Relaxed structures from a DFT study of these cases:
- interstitial H in Ni2Al3 (P-3m1)
- off-center H on Al's site in Ni2Al3 (P-3m1)
- off-center H on Ni's site in Ni2Al3 (P-3m1)

They can include metastable forms and reference structures, such as a clean host or a free molecule. Learned potentials proposed many of the starting structures, and made any amorphous part.

A periodic cell (Al108HNi72), relaxed in r2SCAN:
181
Lattice="0 0 14.5981 0 13.878 4.866 -12.0187 6.939 -4.866" pbc="T T T"
Al -7.991 4.621 -3.162
Al -9.975 8.119 -3.211
Al -12.012 11.586 -3.162
H -11.016 7.518 -1.708
Ni -2 1.157 -0.709
Ni -4.004 4.626 -0.711
Ni -10.033 8.086 -0.723
Ni -6.009 8.094 -0.713
Ni -8.014 11.566 -0.713
Ni -10.015 15.037 -0.711
Ni -12.016 18.506 -0.709
Al -6.005 3.466 0.002
Al -2 3.47 0.003
Al -8.008 6.927 0.002
Al -4.006 6.94 0
Al -10.024 10.418 0.002
Al -6.015 10.405 0.001
Al -8.012 13.878 0
Al -10.014 17.35 0.003
Ni -4.003 2.312 0.713
Ni -6.007 5.779 0.711
Ni -8.038 9.238 0.692
Ni -10.017 12.725 0.711
Al -8.008 4.625 1.714
Al -4.005 4.625 1.712
Al -10.019 8.094 1.718
Al -6.013 8.093 1.707
Al -2.003 8.097 1.712
Al -12.017 11.57 1.714
Al -8.017 11.563 1.707
Al -4.006 11.565 1.713
Al -10.016 15.036 1.712
Al -6.008 15.034 1.712
Al -8.016 9.25 3.149
Al -4.004 2.314 3.157
Al -0.062 2.372 3.153
Al -6.009 5.783 3.155
Al -2.005 5.784 3.155
Al -4.008 9.252 3.154
Al -10.015 12.722 3.155
Al -6.01 12.72 3.154
Al -12.016 16.192 3.157
Al -8.012 16.188 3.155
Al -9.996 19.578 3.153
Ni -2 1.161 4.161
Ni -8.012 4.625 4.155
Ni -4.008 4.628 4.155
Ni -0.005 4.635 4.156
Ni -10.017 8.095 4.154
Ni -6.012 8.097 4.15
Ni -2.004 8.098 4.155
Ni -8.013 11.562 4.15
Ni -4.005 11.566 4.155
Ni -10.015 15.032 4.155
Ni -6.008 15.033 4.155
Ni -12.013 18.504 4.161
Ni -8.007 18.495 4.156
Al -6.01 3.47 4.866
Al -2.012 3.476 4.887
Al -8.013 6.939 4.864
Al -4.007 6.941 4.865
Al -0.001 6.945 4.868
Al -10.016 10.408 4.864
Al -6.009 10.409 4.865
Al -2.002 10.41 4.865
Al -8.011 13.876 4.865
Al -4.005 13.878 4.865
Al -10.014 17.336 4.887
Ni -0.005 2.318 5.581
Ni -10.016 5.782 5.577
Ni -6.01 5.784 5.577
Ni -2.004 5.787 5.579
Ni -8.012 9.252 5.574
Ni -4.007 9.254 5.577
Ni 0.001 9.255 5.579
Ni -10.015 12.72 5.577
Ni -6.008 12.72 5.577
Ni -2 12.723 5.581
Ni -8.009 16.189 5.579
Ni -10.014 19.653 5.581
Al -8.012 4.626 6.577
Al -4.009 4.629 6.578
Al -10.016 8.095 6.572
Al -6.009 8.097 6.575
Al -2.003 8.098 6.578
Al -8.011 11.565 6.575
Al -4.004 11.567 6.579
Al -0.004 11.566 6.578
Al -10.014 15.031 6.578
Al -6.007 15.033 6.578
Al -2.005 15.03 6.578
Al -4.011 2.316 8.024
Al -0.002 2.314 8.021
Al -10.016 5.781 8.021
Al -6.008 5.783 8.019
Al -2.003 5.784 8.021
Al -8.01 9.253 8.016
Al -4.006 9.253 8.02
Al -10.014 12.722 8.019
Al -6.008 12.722 8.02
Al -1.998 12.724 8.028
Al -8.012 16.19 8.021
Al -10.015 19.658 8.021
Ni -2.006 1.157 9.022
Ni -8.011 4.625 9.018
Ni -4.006 4.627 9.021
Ni 0 4.627 9.021
Ni -10.014 8.097 9.002
Ni -6.008 8.097 9.019
Ni -2.002 8.095 9.021
Ni -8.01 11.566 9.019
Ni -4.005 11.566 9.021
Ni -10.015 15.034 9.021
Ni -6.009 15.035 9.021
Al -0.001 -0.001 9.73
Al -6.007 3.468 9.729
Al -2.003 3.47 9.732
Al -12.014 6.942 9.734
Al -8.006 6.936 9.719
Al -4.004 6.939 9.731
Al 0 6.938 9.732
Al -10.015 10.416 9.719
Al -6.006 10.41 9.731
Al -2.003 10.407 9.729
Al -8.011 13.879 9.731
Al -4.007 13.879 9.729
Al -10.016 17.347 9.732
Al -0.021 13.866 9.821
Ni -4.006 2.312 10.445
Ni -0.001 2.313 10.443
Ni -10.006 5.785 10.449
Ni -6.005 5.781 10.442
Ni -2.003 5.782 10.444
Ni -0.001 9.248 10.446
Ni -12.012 9.259 10.449
Ni -8.008 9.255 10.441
Ni -4.005 9.252 10.443
Ni -10.015 12.725 10.442
Ni -6.009 12.722 10.443
Ni -8.013 16.191 10.444
Ni -4.01 16.192 10.446
Ni -2.014 12.715 10.452
Al -2.003 1.156 11.445
Al -4.004 4.624 11.443
Al 0 4.626 11.443
Al -6.004 8.091 11.441
Al -2.005 8.095 11.444
Al -8.013 11.572 11.441
Al -4.009 11.563 11.445
Al -10.016 15.037 11.443
Al -6.011 15.034 11.444
Al -0.004 11.551 11.451
Al -2.017 15.038 11.451
Al -4.004 2.312 12.888
Al -0.001 2.313 12.887
Al -6.004 5.782 12.888
Al -2.003 5.782 12.887
Al 0 9.247 12.89
Al -7.993 9.263 12.88
Al -4.007 9.252 12.888
Al -10.013 12.727 12.888
Al -6.01 12.721 12.888
Al -2.005 12.72 12.89
Al -8.013 16.191 12.887
Ni 0 4.628 13.884
Ni -2.004 8.096 13.887
Ni -4.009 11.563 13.888
Ni -0.001 11.563 13.888
Ni -6.01 15.033 13.887
Al 0 6.942 14.595
Al -2.005 10.408 14.6
Al -4.007 13.877 14.6
Ni -2.003 5.784 15.309
Ni -4.01 9.252 15.311
Ni 0 9.253 15.311
Ni -6.011 12.718 15.311
Ni -2.003 12.721 15.311
Ni -8.011 16.19 15.309
Al 0 11.566 16.311
Al 0 9.254 17.754
Al -2.001 12.723 17.755

A periodic cell (Al107HNi72), relaxed in r2SCAN:
180
Lattice="0 0 14.5981 0 13.878 4.866 -12.0187 6.939 -4.866" pbc="T T T"
Al -8.032 4.639 -3.161
Al -12.015 11.544 -3.161
Al -9.995 8.094 -3.135
Ni -8.016 4.628 -0.714
Ni -3.998 4.614 -0.71
Ni -10.017 8.096 -0.707
Ni -6.006 8.094 -0.709
Ni -12.017 11.561 -0.715
Ni -8.011 11.569 -0.709
Ni -10.022 15.044 -0.711
Al -1.987 3.444 0.007
Al -6.009 3.47 -0.005
Al -8.011 6.939 -0.001
Al -4.002 6.932 0
Al -10.014 10.41 0.001
Al -6.007 10.409 0.008
Al -8.016 13.886 0.001
Al -10.028 17.365 0.002
Ni -4.012 2.316 0.719
Ni -10.015 5.783 0.711
Ni -6.007 5.78 0.711
Ni -8.012 9.252 0.714
Ni -10.016 12.725 0.711
Al -8.011 4.625 1.71
Al -4.002 4.621 1.713
Al -10.014 8.097 1.714
Al -6.007 8.095 1.713
Al -2 8.093 1.712
Al -8.011 11.568 1.713
Al -3.99 11.574 1.715
Al -10.019 15.041 1.712
Al -6.009 15.038 1.712
Al -3.994 2.306 3.153
Al -0.001 2.308 3.154
Al -10.013 5.782 3.153
Al -6.008 5.783 3.155
Al -2 5.78 3.152
Al -8.011 9.253 3.158
Al -4.003 9.256 3.153
Al -10.015 12.724 3.154
Al -6.003 12.722 3.154
Al -8.012 16.195 3.153
Al -10.026 19.66 3.154
Ni -4.013 11.559 4.148
Ni -1.996 15.021 4.148
Ni -1.999 1.154 4.155
Ni -8.012 4.626 4.154
Ni -4.006 4.627 4.156
Ni -10.016 8.096 4.156
Ni -6.008 8.097 4.156
Ni -1.999 8.101 4.154
Ni -8.01 11.566 4.156
Ni -0.004 11.582 4.151
Ni -10.014 15.035 4.155
Ni -5.999 15.036 4.155
Al 0 0 4.879
Al -6.01 3.469 4.865
Al -2.003 3.47 4.864
Al -8.013 6.939 4.868
Al -4.004 6.943 4.865
Al 0 6.939 4.861
Al -10.015 10.409 4.866
Al -6.01 10.408 4.871
Al -1.997 10.421 4.864
Al -8.006 13.879 4.865
Al -3.989 13.875 4.864
Al -10.016 17.348 4.866
Ni -4.007 2.314 5.578
Ni 0.001 2.313 5.577
Ni -10.02 5.785 5.575
Ni -6.008 5.783 5.576
Ni -2.002 5.784 5.576
Ni -0.002 9.243 5.584
Ni -8.017 9.25 5.583
Ni -4.004 9.259 5.577
Ni -10.014 12.724 5.576
Ni -6 12.721 5.577
Ni -1.985 12.728 5.579
Ni -8.01 16.191 5.576
Al -2.006 1.158 6.578
Al -8.025 4.633 6.578
Al -4.007 4.628 6.577
Al 0 4.628 6.575
Al -10.022 8.092 6.582
Al -6.011 8.097 6.579
Al -2.002 8.1 6.578
Al -12.017 11.56 6.575
Al -8.011 11.564 6.579
Al -3.989 11.573 6.571
Al -0.009 11.601 6.564
Al -10.015 15.034 6.577
Al -6.004 15.034 6.578
Al -1.98 15.006 6.564
Al -4.008 2.314 8.021
Al 0 2.315 8.018
Al -6.015 5.785 8.019
Al -2.005 5.784 8.02
Al -8.029 9.243 8.029
Al -4.009 9.253 8.02
Al -0.001 9.267 8.018
Al -10.014 12.718 8.019
Al -6.007 12.72 8.019
Al -2 12.722 8.02
Al -8.012 16.19 8.02
Ni -2.004 1.157 9.02
Ni -8.008 4.624 9.012
Ni -4.011 4.627 9.021
Ni 0 4.627 9.019
Ni -10.066 8.077 9.041
Ni -6.019 8.096 9.022
Ni -2.005 8.095 9.022
Ni -12.016 11.561 9.017
Ni -8.011 11.562 9.021
Ni -4.006 11.565 9.02
Ni -0.002 11.567 9.026
Ni -10.018 15.031 9.02
Ni -6.009 15.034 9.022
Al -6.011 3.47 9.737
Al -2.005 3.47 9.732
Al -8.033 6.939 9.726
Al -4.013 6.939 9.732
Al 0 6.939 9.729
Al -10.014 10.41 9.725
Al -6.011 10.407 9.732
Al -2.005 10.407 9.734
Al -8.014 13.876 9.732
Al -4.007 13.878 9.733
Al -10.016 17.347 9.731
H -11.352 7.72 10.002
Ni -4.005 2.312 10.444
Ni 0 2.31 10.438
Ni -6.022 5.783 10.443
Ni -2.005 5.783 10.442
Ni -11.999 9.186 10.427
Ni -0.001 9.25 10.444
Ni -4.009 9.251 10.444
Ni -10.019 12.719 10.443
Ni -6.011 12.72 10.443
Ni -2.004 12.721 10.443
Ni -8.013 16.191 10.442
Ni -8.014 9.253 10.451
Al -4.01 4.624 11.443
Al -6.015 8.091 11.444
Al -2.005 8.091 11.444
Al -8.016 11.566 11.444
Al -4.008 11.564 11.443
Al 0 11.562 11.445
Al -10.018 15.035 11.444
Al -6.012 15.035 11.444
Al -3.99 2.304 12.891
Al -0.015 2.297 12.879
Al -6.009 5.778 12.886
Al -2.002 5.772 12.887
Al -4.008 9.249 12.887
Al 0 9.249 12.887
Al -8.003 9.26 12.894
Al -10.017 12.724 12.886
Al -6.011 12.722 12.887
Al -2.005 12.72 12.884
Al -8.017 16.196 12.885
Al -10.052 19.666 12.894
Ni -2.002 8.09 13.887
Ni -4.008 11.564 13.886
Ni 0 11.564 13.886
Ni -6.012 15.038 13.887
Al -0.001 6.935 14.601
Al -2.003 10.406 14.596
Al -4.007 13.878 14.596
Al -0.001 13.877 14.586
Ni -1.997 5.77 15.309
Ni -4.004 9.25 15.309
Ni 0 9.251 15.31
Ni -6.01 12.724 15.309
Ni -2.001 12.721 15.304
Ni -8.019 16.203 15.308
Ni -10.047 19.675 15.31
Al -0.004 11.567 16.308
Al -2.003 15.027 16.307
Al -0.001 9.27 17.758
Al -1.962 12.742 17.768

A periodic cell (Al107HNi72), relaxed in r2SCAN:
180
Lattice="0 0 14.5981 0 13.878 4.866 -12.0187 6.939 -4.866" pbc="T T T"
Al -8.017 4.628 -3.152
Al -10.138 8.166 -3.113
Al -10.007 5.802 -1.716
H -11.384 8.886 -0.847
Ni -8.01 4.626 -0.71
Ni -4.006 4.626 -0.712
Ni -9.998 8.085 -0.68
Ni -6.008 8.094 -0.71
Ni -8.016 11.562 -0.712
Ni -10.017 15.035 -0.71
Al -0.001 0.001 0
Al -6.005 3.467 0.002
Al -8.004 6.934 0.015
Al -4.002 6.937 0.002
Al -10.029 10.418 -0.047
Al -6.014 10.406 -0.002
Al -10.015 17.352 0.001
Ni -3.999 2.316 0.712
Ni -10.023 5.786 0.712
Ni -6.003 5.779 0.713
Ni -12.001 9.242 0.651
Ni -8.019 9.256 0.712
Ni -10.011 12.727 0.715
Al -8.013 4.625 1.711
Al -3.999 4.622 1.716
Al -10.004 8.089 1.725
Al -6.009 8.097 1.711
Al -2.005 8.093 1.713
Al -8.016 11.567 1.71
Al -4.007 11.567 1.711
Al -10.01 15.04 1.713
Al -6.009 15.032 1.711
Al -1.863 1.242 1.771
Al -0.004 4.462 1.771
Al -1.978 5.78 3.147
Al -12.013 9.249 3.14
Al -6.006 5.781 3.154
Al -8.008 9.256 3.156
Al -4.006 9.255 3.156
Al -10.016 12.721 3.153
Al -6.006 12.723 3.157
Al -8.008 16.192 3.156
Ni -4.002 4.623 4.154
Ni -0.001 4.705 4.19
Ni -10.015 8.095 4.152
Ni -6.007 8.097 4.154
Ni -2.003 8.097 4.156
Ni -8.012 11.566 4.157
Ni -4.008 11.568 4.157
Ni 0 11.568 4.155
Ni -10.015 15.037 4.154
Ni -6.007 15.032 4.157
Ni -2.007 15.033 4.159
Al -1.97 3.45 4.762
Al -6.005 3.469 4.863
Al -8.012 6.938 4.86
Al -4.004 6.935 4.863
Al -0.003 6.959 4.893
Al -10.015 10.408 4.864
Al -6.008 10.41 4.869
Al -2.004 10.413 4.866
Al -8.012 13.878 4.867
Al -3.994 13.886 4.903
Al -10.016 17.353 4.864
Ni -4.005 2.321 5.579
Ni -10.015 5.782 5.578
Ni -6.01 5.783 5.577
Ni -2.01 5.777 5.579
Ni -8.012 9.251 5.578
Ni -4.006 9.252 5.578
Ni -0.001 9.263 5.581
Ni -10.016 12.722 5.576
Ni -6.008 12.723 5.579
Ni -1.998 12.727 5.577
Ni -8.013 16.192 5.578
Al -1.993 1.167 6.572
Al -8.011 4.627 6.578
Al -3.998 4.621 6.573
Al -0.004 4.612 6.572
Al -10.01 8.092 6.572
Al -6.01 8.094 6.578
Al -2.009 8.097 6.579
Al -8.014 11.565 6.58
Al -4.002 11.565 6.58
Al -0.002 11.573 6.582
Al -10.017 15.035 6.577
Al -6.008 15.037 6.579
Al -4.006 2.314 8.018
Al -10.012 5.785 8.024
Al -6.01 5.783 8.021
Al -2.003 5.782 8.018
Al -8.013 9.247 8.024
Al -4.01 9.253 8.023
Al -0.001 9.255 8.02
Al -10.022 12.723 8.023
Al -6.011 12.72 8.022
Al -2.013 12.751 8.013
Al -8.015 16.19 8.022
Al -3.992 16.171 8.013
Al -10.017 19.655 8.022
Ni -2 1.158 9.01
Ni -8.011 4.629 9.023
Ni -4.006 4.626 9.022
Ni 0.001 4.622 9.01
Ni -10.012 8.093 9.02
Ni -6.011 8.093 9.023
Ni -2.005 8.096 9.02
Ni -8.015 11.563 9.021
Ni -4.007 11.566 9.022
Ni 0 11.569 9.02
Ni -10.019 15.034 9.023
Ni -6.011 15.034 9.022
Ni -8.012 18.501 9.021
Ni -2.072 14.996 9.056
Al 0 -0.001 9.73
Al -6.009 3.471 9.734
Al -2.002 3.469 9.728
Al -4.007 6.938 9.734
Al 0 6.938 9.726
Al -10.017 10.409 9.732
Al -6.013 10.406 9.733
Al -2.003 10.411 9.726
Al -8.017 13.876 9.732
Al -0.015 13.885 9.685
Al -10.016 17.346 9.735
Al -8.023 6.945 9.763
Al -4.025 13.87 9.759
Ni -12.017 9.251 10.321
Ni -4.006 2.312 10.442
Ni 0.001 2.313 10.432
Ni -10.021 5.79 10.447
Ni -6.01 5.783 10.444
Ni -2.002 5.783 10.442
Ni -8.022 9.253 10.447
Ni -4.007 9.251 10.445
Ni 0.001 9.251 10.442
Ni -10.018 12.714 10.443
Ni -6.019 12.716 10.447
Ni -2.005 12.715 10.447
Ni -8.012 16.191 10.444
Al -4.004 4.625 11.445
Al -0.001 4.631 11.437
Al -6.013 8.098 11.446
Al -2.001 8.096 11.443
Al -8.021 11.563 11.448
Al -4.008 11.557 11.445
Al -0.003 11.567 11.442
Al -10.014 15.03 11.446
Al -6.013 15.039 11.445
Al 0 2.313 12.848
Al -6.008 5.782 12.887
Al -1.998 5.785 12.889
Al -8.025 9.234 12.882
Al -4.005 9.248 12.889
Al 0.001 9.249 12.889
Al -10.046 12.715 12.879
Al -6.012 12.721 12.886
Al -2.003 12.722 12.885
Al -8.015 16.194 12.889
Ni -0.001 4.63 13.891
Ni -1.999 8.095 13.889
Ni -4.008 11.563 13.887
Ni 0 11.564 13.889
Ni -6.01 15.036 13.886
Al -2.003 3.469 14.595
Al 0 6.924 14.635
Al -2.003 10.408 14.599
Al -8.014 13.876 14.593
Al -4.006 13.878 14.592
Ni -2.002 5.774 15.311
Ni -0.001 9.25 15.311
Ni -4.007 9.252 15.311
Ni -6.008 12.721 15.308
Ni -2.004 12.722 15.308
Ni -8.012 16.192 15.311
Al -0.001 11.566 16.312
Al -2.008 15.033 16.303
Al 0 9.255 17.754
Al -2.008 12.726 17.755
Al -4.005 16.185 17.755

A periodic cell (Al107HNi72), relaxed in r2SCAN:
180
Lattice="0 0 14.5981 0 13.878 4.866 -12.0187 6.939 -4.866" pbc="T T T"
Al -8.013 4.626 -3.153
Al -10.159 8.168 -3.095
Al -10.002 5.802 -1.718
Ni -8.009 4.624 -0.711
Ni -4.003 4.625 -0.71
Ni -9.951 8.056 -0.676
Ni -6.008 8.093 -0.71
Ni -8.022 11.561 -0.712
Ni -10.014 15.045 -0.711
Al -10.032 10.38 -0.055
Al -6.005 3.466 0
Al -2.003 3.468 -0.002
Al -7.997 6.927 0.027
Al -4 6.936 0.005
Al -8.016 13.875 0.005
Al -10.014 17.355 0.004
Ni -3.999 2.313 0.713
Ni -6 5.776 0.715
Ni -8.007 9.253 0.715
Ni -10.023 12.71 0.701
Al 0 4.529 1.728
Al -4 4.616 1.716
Al -10.03 8.096 1.708
Al -6.004 8.097 1.713
Al -2.003 8.104 1.71
Al -8.019 11.559 1.708
Al -4.009 11.566 1.711
Al -10.017 15.033 1.711
Al -6.008 15.033 1.712
Al -1.86 1.229 1.771
Al -10.017 12.721 3.149
Al -10.015 5.781 3.153
Al -6.004 5.78 3.155
Al -2.007 5.809 3.15
Al -8.013 9.25 3.153
Al -4.006 9.255 3.157
Al -6.01 12.722 3.156
Al -8.011 16.19 3.156
H 0 3.42 3.283
Ni -10.017 8.095 4.148
Ni -8.01 4.624 4.155
Ni -3.997 4.622 4.154
Ni 0 4.64 4.162
Ni -6.006 8.095 4.155
Ni -2.005 8.106 4.155
Ni -8.014 11.565 4.155
Ni -4.009 11.569 4.157
Ni 0 11.567 4.155
Ni -10.014 15.036 4.153
Ni -6.008 15.031 4.157
Ni -2.007 15.031 4.159
Al 0 0.048 4.749
Al -1.987 3.441 4.811
Al -6.004 3.469 4.86
Al -8.012 6.939 4.86
Al -4.002 6.936 4.871
Al 0 6.954 4.876
Al -10.016 10.408 4.864
Al -6.01 10.409 4.867
Al -2.005 10.416 4.87
Al -8.012 13.877 4.866
Al -3.995 13.884 4.902
Al -10.017 17.351 4.864
Ni 0 2.314 5.559
Ni -10.014 5.783 5.577
Ni -6.008 5.783 5.577
Ni -1.996 5.771 5.567
Ni -8.013 9.251 5.577
Ni -4.006 9.252 5.579
Ni 0 9.26 5.579
Ni -10.017 12.722 5.576
Ni -6.009 12.722 5.578
Ni -1.998 12.728 5.58
Ni -8.013 16.191 5.578
Ni -10.022 19.657 5.578
Al -1.989 1.157 6.574
Al -8.01 4.627 6.577
Al -4 4.62 6.574
Al 0 4.611 6.572
Al -10.011 8.092 6.571
Al -6.01 8.094 6.578
Al -2.002 8.094 6.577
Al -8.014 11.564 6.579
Al -4.005 11.565 6.579
Al 0 11.576 6.583
Al -10.018 15.035 6.577
Al -6.007 15.037 6.579
Al -8.013 18.5 6.579
Al 0 2.314 8.01
Al -10.01 5.785 8.024
Al -6.009 5.783 8.022
Al -2.001 5.782 8.015
Al -8.014 9.246 8.024
Al -4.008 9.251 8.022
Al 0 9.258 8.021
Al -10.019 12.723 8.025
Al -6.013 12.721 8.022
Al -2.016 12.741 8.014
Al -8.013 16.187 8.022
Al -3.984 16.166 8.014
Ni -2.002 1.156 9.014
Ni -8.009 4.63 9.023
Ni -4.004 4.626 9.021
Ni 0 4.625 9.013
Ni -10.012 8.092 9.025
Ni -6.011 8.092 9.023
Ni -2.004 8.097 9.02
Ni -8.016 11.564 9.022
Ni -4.01 11.563 9.021
Ni 0 11.573 9.021
Ni -10.017 15.034 9.022
Ni -6.01 15.032 9.022
Ni -2.068 14.995 9.056
Al 0 0.001 9.73
Al -6.009 3.47 9.733
Al -2.002 3.469 9.73
Al -4.006 6.938 9.732
Al 0 6.94 9.724
Al -10.015 10.407 9.73
Al -6.014 10.405 9.732
Al -2.001 10.412 9.73
Al -8.018 13.875 9.737
Al -10.015 17.348 9.731
Al -8.024 6.945 9.768
Al -4.022 13.866 9.759
Ni -4.006 2.312 10.443
Ni 0 2.314 10.432
Ni -10.021 5.789 10.446
Ni -6.01 5.783 10.444
Ni -2.002 5.783 10.442
Ni -8.02 9.252 10.445
Ni -4.006 9.252 10.444
Ni 0 9.251 10.442
Ni -6.019 12.715 10.447
Ni -1.997 12.718 10.444
Ni -8.011 16.192 10.444
Ni -4.012 16.192 10.447
Ni -10.026 12.713 10.455
Al -4.004 4.625 11.445
Al 0 4.633 11.434
Al -6.011 8.098 11.445
Al -2.001 8.096 11.443
Al -8.018 11.555 11.448
Al -4.006 11.561 11.445
Al 0 11.579 11.438
Al -10.016 15.043 11.442
Al -6.015 15.036 11.446
Al 0 2.312 12.843
Al -6.005 5.782 12.888
Al -2 5.784 12.891
Al -8.035 9.227 12.88
Al -4.006 9.248 12.888
Al 0 9.256 12.885
Al -10.011 12.748 12.883
Al -6.015 12.719 12.887
Al -2.004 12.72 12.885
Al -8.013 16.194 12.889
Al -4.006 16.189 12.885
Ni 0 4.63 13.882
Ni -2.001 8.095 13.888
Ni -4.008 11.563 13.887
Ni 0 11.567 13.887
Ni -6.013 15.034 13.887
Al 0 0.001 14.594
Al 0 6.935 14.616
Al -6.014 10.408 14.592
Al -2.003 10.409 14.597
Al -4.007 13.878 14.592
Ni 0 2.316 15.178
Ni -1.993 5.774 15.321
Ni -4.007 9.253 15.31
Ni 0 9.254 15.309
Ni -6.01 12.722 15.309
Ni -2.004 12.722 15.309
Ni -8.012 16.191 15.311
Al 0 11.569 16.31
Al -2.008 15.031 16.303
Al 0 9.257 17.754
Al -2.008 12.724 17.756
Al -4.004 16.185 17.756

A periodic cell (Al108HNi71), relaxed in r2SCAN:
180
Lattice="0 0 14.5981 0 13.878 4.866 -12.0187 6.939 -4.866" pbc="T T T"
H -11.607 9.014 -3.256
Al -8.02 4.635 -3.156
Al -9.98 8.075 -3.145
Al -12.014 9.249 -1.618
Ni -8.011 4.626 -0.712
Ni -4.005 4.625 -0.713
Ni -10.005 8.09 -0.697
Ni -6.008 8.094 -0.712
Ni -8.009 11.566 -0.713
Ni -10.016 15.039 -0.712
Al -6.004 3.469 0.002
Al -8.009 6.937 0.002
Al -4.003 6.935 0.002
Al -10.008 10.406 0.011
Al -6.007 10.408 0.001
Al -8.012 13.882 0.005
Al -10.02 17.358 0.008
Ni -3.984 2.317 0.71
Ni -6.01 5.783 0.71
Ni -12.017 9.251 0.747
Ni -8.009 9.251 0.716
Ni -10.017 12.718 0.708
Al -8.011 4.624 1.712
Al -4.006 4.626 1.703
Al -0.002 4.755 1.713
Al -10.011 8.093 1.722
Al -6.007 8.095 1.712
Al -1.997 8.09 1.707
Al -12.017 11.565 1.707
Al -8.013 11.563 1.712
Al -4.012 11.561 1.707
Al -10.019 15.033 1.71
Al -6.014 15.035 1.708
Al -12.016 18.509 1.704
Al -4.027 2.333 3.161
Al -10.015 5.781 3.158
Al -6.009 5.782 3.155
Al -2.031 5.791 3.161
Al -4.002 9.247 3.153
Al -8.011 9.252 3.158
Al -10.018 12.719 3.154
Al -6.015 12.719 3.151
Al -8.016 16.195 3.152
Al -10.021 19.656 3.162
Ni -1.986 1.165 4.121
Ni 0.001 4.607 4.121
Ni -0.003 11.561 4.149
Ni -8.012 4.626 4.156
Ni -4.008 4.627 4.153
Ni -10.014 8.095 4.16
Ni -6.009 8.095 4.156
Ni -2.003 8.099 4.155
Ni -8.013 11.566 4.154
Ni -4.009 11.559 4.151
Ni -10.017 15.033 4.153
Ni -6.016 15.036 4.15
Ni -2.019 15.025 4.166
Al -4.027 13.867 4.837
Al -2.008 3.472 4.881
Al -8.011 6.938 4.87
Al -4.007 6.942 4.872
Al 0.001 6.933 4.85
Al -10.017 10.408 4.87
Al -6.011 10.406 4.868
Al -2.002 10.414 4.873
Al -8.016 13.878 4.867
Al -10.013 17.346 4.867
Al -12.013 20.812 4.877
Ni -4.001 2.311 5.574
Ni -10.015 5.784 5.577
Ni -6.007 5.781 5.579
Ni -1.999 5.779 5.574
Ni 0 9.248 5.575
Ni -8.013 9.25 5.577
Ni -4.004 9.256 5.578
Ni -10.019 12.721 5.577
Ni -6.015 12.718 5.574
Ni -1.987 12.743 5.575
Ni -8.008 16.191 5.576
Ni -10.013 19.658 5.582
Al -2.003 1.155 6.573
Al -4.006 4.626 6.578
Al -10.03 8.104 6.585
Al -6.004 8.094 6.576
Al -2.001 8.094 6.576
Al -8.017 11.563 6.577
Al -4.004 11.575 6.574
Al -10.015 15.042 6.573
Al -6.001 15.032 6.573
Al -2.116 14.972 6.579
Al -12.017 18.505 6.578
Al -4.003 2.312 8.02
Al -0.002 2.314 8.037
Al -6.007 5.781 8.021
Al -2.001 5.78 8.02
Al -7.997 9.249 8.014
Al -4.006 9.258 8.02
Al 0 9.252 8.018
Al -10.013 12.737 8.013
Al -6.011 12.721 8.018
Al -1.994 12.697 8.027
Al -8.006 16.19 8.02
Ni -4.007 4.626 9.02
Ni 0 4.628 9.024
Ni -9.985 8.078 9.012
Ni -6.008 8.099 9.022
Ni -2.004 8.094 9.019
Ni -8.011 11.57 9.015
Ni -4.01 11.563 9.02
Ni 0 11.562 9.019
Ni -10.012 15.04 9.017
Ni -6.012 15.032 9.021
Al -10.039 10.397 9.636
Al 0 0.001 9.736
Al -6.01 3.469 9.734
Al -2.002 3.469 9.738
Al -7.997 6.93 9.72
Al -4.006 6.94 9.734
Al -0.001 6.94 9.735
Al -6.021 10.407 9.74
Al -2.006 10.406 9.737
Al -8.017 13.874 9.739
Al -4.001 13.88 9.716
Al -10.015 17.35 9.734
Al -6.013 17.346 9.738
Ni -4.005 2.312 10.443
Ni -10.042 5.82 10.444
Ni -6.006 5.78 10.443
Ni -2.002 5.782 10.443
Ni -8.058 9.256 10.444
Ni -4.012 9.253 10.443
Ni -0.001 9.255 10.442
Ni -10.026 12.696 10.441
Ni -6.006 12.724 10.441
Ni -2.001 12.725 10.44
Ni -8.015 16.187 10.444
Ni -0.001 2.313 10.459
Al -4.003 4.624 11.444
Al -6.02 8.097 11.442
Al -2.006 8.1 11.44
Al -8.016 11.561 11.436
Al -4.007 11.568 11.442
Al -10.023 15.028 11.44
Al -6.007 15.033 11.442
Al -8.009 18.5 11.442
Al -1.989 1.166 11.455
Al -0.001 4.609 11.455
Al -6.009 5.782 12.885
Al -2.006 5.791 12.881
Al -8.011 9.259 12.894
Al -4.012 9.253 12.884
Al -0.001 9.258 12.883
Al -9.989 12.726 12.893
Al -6.01 12.722 12.884
Al -2.002 12.725 12.886
Al -8.017 16.188 12.886
Al -10.005 19.649 12.88
Al 0.001 2.313 12.969
Ni 0 4.644 13.898
Ni -2.008 8.101 13.882
Ni -4.006 11.567 13.885
Ni -0.001 11.565 13.886
Ni -6.008 15.036 13.885
Ni -2.005 15.034 13.89
Ni -8.015 18.501 13.888
Al -0.002 0.026 14.502
Al -1.974 3.452 14.535
Al -0.001 6.963 14.569
Al -2.005 10.412 14.599
Al -4.008 13.878 14.601
Ni -1.996 5.761 15.308
Ni -4.004 9.249 15.308
Ni 0 9.259 15.306
Ni -6.013 12.721 15.308
Ni -2.004 12.725 15.309
Ni -8.016 16.195 15.309
Al -0.001 11.57 16.309
Al 0 9.254 17.75
Al -2.016 12.711 17.745
Al -4.015 16.189 17.748
